Relaxed structures from a DFT study of the recoil ejection of HfF from the surface of initially bare monoclinic HfO2(-111), then modified (O replaced by 2 F: 5.3 per nm²)

They can include metastable forms, forms that only their symmetry keeps from distorting, and reference structures, such as a clean host or a free molecule. Many lattices were held, and may come from another functional. Learned potentials proposed many of the starting structures, and made any amorphous part.

A slab (14 F, 36 Hf and 65 O atoms), relaxed in r2SCAN with the first 36 atoms held:
115
Lattice="11.8704 0 0 -4.9449 11.0328 0 0 0 24.2" pbc="T T F"
O 7.925 3.174 2
O 2.319 6.852 2
O -3.286 10.529 2
O 10.59 0.415 2.448
O 4.985 4.093 2.448
O -0.62 7.771 2.448
O 4.385 0.5 2.553
O -1.22 4.177 2.553
O 5.045 7.855 2.553
O 8.164 0.628 2.949
Hf 9.442 2.306 2.904
O 2.559 4.306 2.949
Hf 3.837 5.984 2.904
O -3.046 7.983 2.949
Hf -1.768 9.662 2.904
O 1.771 1.988 3.135
O 8.036 5.665 3.135
O 2.431 9.343 3.135
Hf 3.791 2.556 3.16
Hf -1.815 6.234 3.16
Hf 4.451 9.911 3.16
Hf 6.25 0.095 3.445
Hf 0.579 0.316 3.425
Hf 0.645 3.773 3.445
Hf 6.844 3.994 3.425
Hf 6.91 7.45 3.445
Hf 1.239 7.671 3.425
O 5.826 2.099 3.943
O 0.221 5.776 3.943
O 6.486 9.454 3.943
O -0.571 2.208 4.154
O 5.695 5.886 4.154
O 0.089 9.564 4.154
O 8.513 3.061 4.492
O 2.908 6.738 4.492
O -2.697 10.416 4.492
O 3.736 2.924 5.13
O -1.881 6.585 5.126
O 4.388 10.25 5.13
O 6.646 0.172 5.505
O 1.042 3.847 5.501
O 7.306 7.523 5.498
O 6.497 3.952 5.721
O 0.24 0.278 5.755
O 0.895 7.63 5.759
Hf -0.124 5.708 6.047
O 4.197 0.429 6.141
Hf 5.468 2.025 6.052
O -1.403 4.106 6.147
Hf 6.131 9.393 6.056
Hf 5.97 5.929 6.204
O 4.888 7.764 6.199
Hf -0.289 2.278 6.266
Hf 0.37 9.626 6.266
Hf 8.537 3.513 6.447
O 9.652 1.686 6.534
Hf 2.939 7.191 6.499
O -1.564 9.036 6.541
Hf -2.676 10.868 6.455
O 4.075 5.361 6.595
Hf 8.411 0.09 6.775
Hf 2.813 3.763 6.784
Hf -2.794 7.445 6.77
O 1.78 1.848 7.068
O 7.968 5.527 7.073
O 2.429 9.193 7.065
O 7.24 1.926 7.284
O 1.638 5.587 7.27
O -3.985 9.257 7.306
O 4.476 2.828 7.624
O -1.167 6.483 7.616
O 5.129 10.2 7.616
O -0.162 2.862 8.262
F 6.043 6.496 8.297
O 0.459 10.221 8.254
O 8.882 3.594 8.517
O -2.375 10.95 8.528
O 3.218 7.278 8.601
O 8.015 0.024 8.932
O -3.211 7.349 8.942
O 2.474 3.734 8.965
Hf 1.461 1.727 9.157
Hf 7.798 5.376 9.18
Hf 2.091 9.083 9.158
O 0.229 0.116 9.44
F 9.872 1.525 9.351
Hf 7.57 2.032 9.369
O 6.503 3.802 9.396
Hf 1.953 5.738 9.381
O 0.827 7.492 9.384
F -1.39 8.887 9.361
Hf -3.66 9.385 9.396
F 4.312 5.297 9.637
Hf -1.11 6.829 9.735
Hf 5.145 10.498 9.737
Hf 4.517 3.177 9.765
Hf -1.31 3.527 9.8
Hf -0.682 10.909 9.789
O 5.702 1.421 9.873
O 0.083 5.09 9.867
O 6.324 8.761 9.896
O 3.217 1.615 10.194
O 9.502 5.25 10.23
Hf 4.852 7.286 10.287
O 3.796 9.027 10.273
F 0.24 2.508 10.745
F 6.677 6.19 10.658
F 0.839 9.863 10.74
F 8.701 2.792 10.928
F -2.515 10.168 10.942
F 2.789 6.474 11.043
F 10.026 0.157 11.518
F -1.263 7.47 11.528
F 4.52 3.632 11.618
F 4.969 7.366 12.149
